Relaxed surfaces of Ni2Ge (Pnma)

Miller indices refer to the conventional cell with roughly a = 5.1 Å, b = 3.8 Å, c = 7.2 Å. A slab's termination, or an adsorbate's site, needn't be the most stable one. Unless it was free, the lattice is the bulk crystal's, which may come from another functional.

A (100) slab with H added as an adsorbate (Ge16HNi32), relaxed in RPBE with the first 32 atoms held:
49
Lattice="-7.7331 0 0 -3.8666 -7.337 0 0 0 23.9385" pbc="T T F"
Ni -6.766 -1.42 6.034
Ni -2.9 -1.42 6.034
Ge -10.633 -6.429 6.514
Ge -6.766 -6.429 6.514
Ge -8.7 -2.728 6.455
Ge -4.833 -2.728 6.455
Ni -6.766 -4.035 6.725
Ni -2.9 -4.035 6.725
Ni -4.833 -0.396 7.288
Ni -0.967 -0.396 7.288
Ni -8.7 -5.239 7.842
Ni -4.833 -5.239 7.842
Ni -6.766 -2.104 8.452
Ni -2.9 -2.104 8.452
Ni -10.633 -6.862 8.948
Ni -6.766 -6.862 8.948
Ge -6.766 -4.45 9.145
Ge -2.9 -4.45 9.145
Ge -4.833 -0.858 9.605
Ge -0.967 -0.858 9.605
Ni -8.7 -3.219 9.917
Ni -4.833 -3.219 9.917
Ni -8.7 -5.845 10.422
Ni -4.833 -5.845 10.422
Ni -6.766 -1.492 11.016
Ni -2.9 -1.492 11.016
Ni -6.766 -4.118 11.522
Ni -2.9 -4.118 11.522
Ge -10.633 -6.479 11.834
Ge -6.766 -6.479 11.834
Ge -8.7 -2.887 12.294
Ge -4.833 -2.887 12.294
Ni -4.833 -0.49 12.509
Ni -0.967 -0.474 12.509
Ni -8.7 -5.21 12.973
Ni -4.833 -5.222 12.97
Ni -6.805 -2.128 13.6
Ni -2.861 -2.128 13.6
Ni -10.61 -6.956 14.156
Ni -6.789 -6.956 14.156
Ni -4.833 -3.244 14.712
Ge -6.736 -4.61 14.777
Ge -2.93 -4.61 14.777
Ni -8.7 -3.315 14.918
Ge -4.833 -0.852 14.974
Ge -0.967 -0.918 14.957
Ni -4.833 -5.919 15.366
Ni -8.7 -5.804 15.473
H -8.7 -4.327 16.251

A (100) slab with H added as an adsorbate (Ge16HNi32), relaxed in RPBE with the first 32 atoms held:
49
Lattice="-7.7331 0 0 -3.8666 -7.337 0 0 0 23.9385" pbc="T T F"
Ni -6.766 -1.42 6.034
Ni -2.9 -1.42 6.034
Ge -10.633 -6.429 6.514
Ge -6.766 -6.429 6.514
Ge -8.7 -2.728 6.455
Ge -4.833 -2.728 6.455
Ni -6.766 -4.035 6.725
Ni -2.9 -4.035 6.725
Ni -4.833 -0.396 7.288
Ni -0.967 -0.396 7.288
Ni -8.7 -5.239 7.842
Ni -4.833 -5.239 7.842
Ni -6.766 -2.104 8.452
Ni -2.9 -2.104 8.452
Ni -10.633 -6.862 8.948
Ni -6.766 -6.862 8.948
Ge -6.766 -4.45 9.145
Ge -2.9 -4.45 9.145
Ge -4.833 -0.858 9.605
Ge -0.967 -0.858 9.605
Ni -8.7 -3.219 9.917
Ni -4.833 -3.219 9.917
Ni -8.7 -5.845 10.422
Ni -4.833 -5.845 10.422
Ni -6.766 -1.492 11.016
Ni -2.9 -1.492 11.016
Ni -6.766 -4.118 11.522
Ni -2.9 -4.118 11.522
Ge -10.633 -6.479 11.834
Ge -6.766 -6.479 11.834
Ge -8.7 -2.887 12.294
Ge -4.833 -2.887 12.294
Ni -4.86 -0.479 12.493
Ni -0.94 -0.479 12.493
Ni -8.665 -5.241 12.968
Ni -4.868 -5.241 12.968
Ni -2.9 -1.988 13.506
Ni -6.766 -2.199 13.667
Ni -6.767 -6.91 14.121
Ni -10.633 -6.88 14.184
Ge -6.767 -4.483 14.816
Ni -8.902 -3.348 14.76
Ni -4.631 -3.348 14.76
H -2.9 -3.015 14.8
Ge -4.85 -0.901 14.917
Ge -0.95 -0.902 14.917
Ni -8.602 -5.903 15.411
Ni -4.931 -5.903 15.411
Ge -2.9 -4.882 15.689

A (100) slab with H added as an adsorbate (Ge16HNi32), relaxed in RPBE with the first 32 atoms held:
49
Lattice="-7.7331 0 0 -3.8666 -7.337 0 0 0 23.9385" pbc="T T F"
Ni -6.766 -1.42 6.034
Ni -2.9 -1.42 6.034
Ge -10.633 -6.429 6.514
Ge -6.766 -6.429 6.514
Ge -8.7 -2.728 6.455
Ge -4.833 -2.728 6.455
Ni -6.766 -4.035 6.725
Ni -2.9 -4.035 6.725
Ni -4.833 -0.396 7.288
Ni -0.967 -0.396 7.288
Ni -8.7 -5.239 7.842
Ni -4.833 -5.239 7.842
Ni -6.766 -2.104 8.452
Ni -2.9 -2.104 8.452
Ni -10.633 -6.862 8.948
Ni -6.766 -6.862 8.948
Ge -6.766 -4.45 9.145
Ge -2.9 -4.45 9.145
Ge -4.833 -0.858 9.605
Ge -0.967 -0.858 9.605
Ni -8.7 -3.219 9.917
Ni -4.833 -3.219 9.917
Ni -8.7 -5.845 10.422
Ni -4.833 -5.845 10.422
Ni -6.766 -1.492 11.016
Ni -2.9 -1.492 11.016
Ni -6.766 -4.118 11.522
Ni -2.9 -4.118 11.522
Ge -10.633 -6.479 11.834
Ge -6.766 -6.479 11.834
Ge -8.7 -2.887 12.294
Ge -4.833 -2.887 12.294
Ni -4.833 -0.48 12.461
Ni -0.967 -0.479 12.512
Ni -4.833 -5.251 12.999
Ni -8.7 -5.239 12.986
Ni -6.769 -2.086 13.598
Ni -2.897 -2.086 13.598
Ni -10.639 -6.922 14.136
Ni -6.761 -6.922 14.136
Ni -8.7 -3.297 14.726
Ni -4.833 -3.287 14.72
Ge -4.833 -0.898 14.886
Ge -6.75 -4.606 15.013
Ge -2.916 -4.606 15.013
Ge -0.967 -0.891 14.95
Ni -8.7 -5.905 15.386
Ni -4.833 -5.91 15.465
H -4.833 -5.996 16.951

A (100) slab with S added as an adsorbate (Ge16Ni32S), relaxed in RPBE with the first 32 atoms held:
49
Lattice="-7.7331 0 0 -3.8666 -7.337 0 0 0 23.9385" pbc="T T F"
Ni -6.766 -1.42 6.034
Ni -2.9 -1.42 6.034
Ge -10.633 -6.429 6.514
Ge -6.766 -6.429 6.514
Ge -8.7 -2.728 6.455
Ge -4.833 -2.728 6.455
Ni -6.766 -4.035 6.725
Ni -2.9 -4.035 6.725
Ni -4.833 -0.396 7.288
Ni -0.967 -0.396 7.288
Ni -8.7 -5.239 7.842
Ni -4.833 -5.239 7.842
Ni -6.766 -2.104 8.452
Ni -2.9 -2.104 8.452
Ni -10.633 -6.862 8.948
Ni -6.766 -6.862 8.948
Ge -6.766 -4.45 9.145
Ge -2.9 -4.45 9.145
Ge -4.833 -0.858 9.605
Ge -0.967 -0.858 9.605
Ni -8.7 -3.219 9.917
Ni -4.833 -3.219 9.917
Ni -8.7 -5.845 10.422
Ni -4.833 -5.845 10.422
Ni -6.766 -1.492 11.016
Ni -2.9 -1.492 11.016
Ni -6.766 -4.118 11.522
Ni -2.9 -4.118 11.522
Ge -10.633 -6.479 11.834
Ge -6.766 -6.479 11.834
Ge -8.7 -2.887 12.294
Ge -4.833 -2.887 12.294
Ni -4.82 -0.473 12.483
Ni -0.979 -0.473 12.483
Ni -8.685 -5.228 13.027
Ni -4.848 -5.228 13.027
Ni -2.9 -2.12 13.62
Ni -6.766 -2.031 13.595
Ni -10.633 -6.91 14.119
Ni -6.766 -6.913 14.188
Ge -2.9 -4.477 14.634
Ni -8.616 -3.28 14.731
Ni -4.917 -3.28 14.731
Ge -4.795 -0.894 14.9
Ge -1.005 -0.894 14.9
Ge -6.766 -4.706 14.98
Ni -8.815 -5.93 15.55
Ni -4.718 -5.93 15.55
S -10.633 -5.847 16.769

A (100) slab with S added as an adsorbate (Ge16Ni32S), relaxed in RPBE with the first 32 atoms held:
49
Lattice="-7.7331 0 0 -3.8666 -7.337 0 0 0 23.9385" pbc="T T F"
Ni -6.766 -1.42 6.034
Ni -2.9 -1.42 6.034
Ge -10.633 -6.429 6.514
Ge -6.766 -6.429 6.514
Ge -8.7 -2.728 6.455
Ge -4.833 -2.728 6.455
Ni -6.766 -4.035 6.725
Ni -2.9 -4.035 6.725
Ni -4.833 -0.396 7.288
Ni -0.967 -0.396 7.288
Ni -8.7 -5.239 7.842
Ni -4.833 -5.239 7.842
Ni -6.766 -2.104 8.452
Ni -2.9 -2.104 8.452
Ni -10.633 -6.862 8.948
Ni -6.766 -6.862 8.948
Ge -6.766 -4.45 9.145
Ge -2.9 -4.45 9.145
Ge -4.833 -0.858 9.605
Ge -0.967 -0.858 9.605
Ni -8.7 -3.219 9.917
Ni -4.833 -3.219 9.917
Ni -8.7 -5.845 10.422
Ni -4.833 -5.845 10.422
Ni -6.766 -1.492 11.016
Ni -2.9 -1.492 11.016
Ni -6.766 -4.118 11.522
Ni -2.9 -4.118 11.522
Ge -10.633 -6.479 11.834
Ge -6.766 -6.479 11.834
Ge -8.7 -2.887 12.294
Ge -4.833 -2.887 12.294
Ni -4.833 -0.473 12.489
Ni -0.967 -0.486 12.479
Ni -4.833 -5.246 12.965
Ni -8.7 -5.184 13.062
Ni -6.8 -2.148 13.602
Ni -2.866 -2.148 13.602
Ni -10.6 -6.97 14.14
Ni -6.8 -6.97 14.14
Ni -4.833 -3.295 14.71
Ge -6.762 -4.63 14.796
Ge -2.905 -4.63 14.796
Ge -4.833 -0.921 14.935
Ge -0.967 -0.884 14.914
Ni -8.7 -3.266 15.004
Ni -4.833 -5.907 15.365
Ni -8.7 -5.916 15.553
S -8.7 -4.272 16.957
